Relaxed structures: F-43m YPtSb(110) on Fm-3m Mg2Ge(110)

1 cell of YPtSb(110) on 1 of Mg2Ge(110), with [1-10] along [1-10]; the film is strained by −3.4% and −3.4% in the plane and +3.2% along its normal. The learned potential PET-MAD placed the film on the substrate, for up to three pairs of terminations. DFT then relaxed up to 6 Å on each side of the interface, with the rest of the substrate held and the rest of the film rigid, and the same atoms of each slab alone.

The interface (10 Ge, 20 Mg, 10 Pt, 10 Sb and 10 Y atoms), relaxed in r2SCAN+rVV10:
60
Lattice="4.4848 0 0 0 6.3425 0 0 0 57.6" pbc="T T F"
Ge 2.243 3.172 6.674
Mg 0.001 1.714 6.766
Mg 0.001 4.628 6.769
Ge 0 0 8.889
Mg 2.243 1.612 8.921
Mg 2.244 4.731 8.92
Mg 0 1.586 11.187
Ge 2.242 3.171 11.187
Mg 0 4.757 11.187
Ge 0 0 13.429
Mg 2.242 1.586 13.429
Mg 2.242 4.757 13.429
Mg 0 1.586 15.672
Ge 2.242 3.171 15.672
Mg 0 4.757 15.672
Ge 0 0 17.914
Mg 2.242 1.586 17.914
Mg 2.242 4.757 17.914
Mg 0 1.586 20.157
Ge 2.242 3.171 20.157
Mg 0 4.757 20.157
Ge 4.484 0.02 22.423
Mg 2.242 1.611 22.411
Mg 2.242 4.772 22.397
Ge 2.241 3.199 24.629
Mg 4.483 4.733 24.61
Mg 4.483 1.617 24.69
Ge 4.483 0.016 26.89
Mg 2.24 1.645 26.982
Mg 2.24 4.681 26.964
Pt 2.24 3.067 29.197
Sb 4.482 1.505 29.326
Y 4.482 4.677 29.297
Y 2.24 1.472 31.663
Sb 2.24 4.588 31.66
Pt 4.482 6.195 31.684
Sb 4.482 1.422 34.055
Pt 2.239 3.008 34.054
Y 4.482 4.648 34.055
Pt 4.481 6.179 36.449
Y 2.24 1.477 36.45
Sb 2.24 4.593 36.45
Sb 4.482 1.422 38.846
Pt 2.239 3.008 38.844
Y 4.482 4.648 38.846
Y 2.24 1.477 41.241
Sb 2.24 4.593 41.241
Pt 4.481 6.179 41.24
Sb 4.482 1.422 43.637
Pt 2.239 3.008 43.635
Y 4.482 4.648 43.636
Y 2.24 1.477 46.032
Sb 2.24 4.593 46.032
Pt 4.481 6.179 46.031
Sb 4.482 1.433 48.419
Pt 2.237 2.975 48.44
Y 4.481 4.632 48.407
Pt 4.48 6.132 50.635
Y 2.239 1.484 50.833
Sb 2.24 4.59 50.934

The strained slab of F-43m YPtSb(110) alone (10 Pt, 10 Sb and 10 Y atoms), relaxed in r2SCAN+rVV10:
30
Lattice="4.4848 0 0 0 6.3425 0 0 0 35.84" pbc="T T F"
Sb 4.482 1.504 6.977
Y 4.482 4.753 7.159
Pt 2.239 3.1 7.364
Y 2.239 1.576 9.535
Sb 2.239 4.728 9.534
Pt 4.482 6.236 9.553
Sb 4.482 1.528 11.933
Pt 2.238 3.114 11.932
Y 4.482 4.754 11.933
Y 2.24 1.583 14.328
Sb 2.239 4.699 14.328
Pt 4.481 6.285 14.327
Sb 4.482 1.528 16.724
Pt 2.238 3.114 16.723
Y 4.482 4.754 16.724
Y 2.24 1.583 19.119
Sb 2.239 4.699 19.119
Pt 4.481 6.285 19.118
Sb 4.482 1.528 21.515
Pt 2.238 3.114 21.513
Y 4.482 4.754 21.515
Y 2.24 1.583 23.91
Sb 2.239 4.699 23.91
Pt 4.481 6.285 23.909
Sb 4.482 1.539 26.297
Pt 2.237 3.081 26.318
Y 4.481 4.738 26.285
Pt 4.48 6.237 28.513
Y 2.239 1.59 28.711
Sb 2.24 4.695 28.812
